Relaxed structures: Pnnm CrB4(001) on P63/mmc Ru(0001)

1 cell of CrB4(001) on 4 of Ru(0001), with [100] along [1-100]; the film is strained by −0.7% and −1.0% in the plane and +0.8% along its normal. The learned potential PET-MAD placed the film on the substrate, for up to three pairs of terminations. DFT then relaxed up to 6 Å on each side of the interface, with the rest of the substrate held and the rest of the film rigid, and the same atoms of each slab alone.

The interface (28 B, 7 Cr and 24 Ru atoms), relaxed in r2SCAN+rVV10:
59
Lattice="0 4.6751 0 -5.3983 0 0 0 0 34.56" pbc="T T F"
Ru -5.397 1.557 6.864
Ru -2.698 1.557 6.864
Ru -4.048 3.895 6.864
Ru -1.349 3.895 6.864
Ru -4.049 0.779 8.917
Ru -1.349 0.779 8.917
Ru -2.699 3.117 8.917
Ru 0 3.117 8.917
Ru -2.7 1.557 11.068
Ru -0.001 1.557 11.068
Ru -4.049 3.895 11.068
Ru -1.35 3.895 11.068
Ru -4.053 0.776 13.209
Ru -1.344 0.777 13.208
Ru -2.697 3.136 13.202
Ru -0.002 3.137 13.195
Ru -5.396 1.601 15.3
Ru -2.699 1.594 15.274
Ru -4.046 3.855 15.343
Ru -1.361 3.852 15.368
Ru -4.07 0.792 17.313
Ru -1.337 0.793 17.313
Ru -0.001 3.123 17.506
Ru -2.697 3.159 17.788
B -1.694 1.933 19.277
B -3.719 4.39 19.27
B -2.031 0.129 19.367
Cr -0.004 0.847 19.408
B -3.378 1.531 19.351
B -4.414 2.093 20.716
B -0.698 2.435 20.7
Cr -2.703 3.175 20.721
B -4.709 3.91 20.694
B -0.991 4.248 20.715
B -2 0.08 22.148
B -3.406 1.588 22.147
B -1.716 1.913 22.143
B -3.691 4.43 22.143
Cr -0.004 0.836 22.158
B -4.412 2.087 23.575
B -0.703 2.417 23.575
Cr -2.703 3.172 23.575
B -4.703 3.928 23.575
B -0.994 4.256 23.575
B -2.009 0.091 24.99
Cr -0.004 0.837 24.98
B -3.396 1.578 24.99
B -1.714 1.918 24.985
B -3.691 4.43 24.988
B -4.428 2.099 26.433
Cr -2.703 3.171 26.38
B -0.975 4.243 26.431
B -0.707 2.45 26.466
B -4.698 3.894 26.469
B -3.339 1.482 27.649
B -2.062 0.185 27.651
Cr -0.003 0.833 27.698
B -1.733 1.836 27.724
B -3.669 4.507 27.728

The strained slab of Pnnm CrB4(001) alone (28 B and 7 Cr atoms), relaxed in r2SCAN+rVV10:
35
Lattice="0 4.6751 0 -5.3983 0 0 0 0 21.6" pbc="T T F"
B -1.711 1.817 6.601
B -3.693 4.497 6.6
B -2.089 0.186 6.713
Cr -0.003 0.82 6.688
B -3.315 1.453 6.713
B -4.429 2.082 7.939
B -0.685 2.441 7.9
Cr -2.702 3.157 7.93
B -4.719 3.873 7.899
B -0.976 4.232 7.939
B -2.002 0.07 9.377
Cr -0.003 0.819 9.406
B -3.402 1.568 9.377
B -1.71 1.902 9.373
B -3.694 4.412 9.374
B -4.411 2.072 10.801
B -0.702 2.401 10.802
Cr -2.703 3.156 10.801
B -4.702 3.913 10.801
B -0.993 4.24 10.801
B -2.008 0.075 12.216
Cr -0.004 0.821 12.206
B -3.395 1.563 12.216
B -1.713 1.902 12.211
B -3.69 4.414 12.214
Cr -2.702 3.156 13.606
B -4.427 2.084 13.659
B -0.706 2.434 13.692
B -4.697 3.879 13.695
B -0.974 4.227 13.658
B -2.061 0.17 14.877
Cr -0.002 0.818 14.924
B -3.338 1.466 14.875
B -1.732 1.821 14.95
B -3.668 4.492 14.955
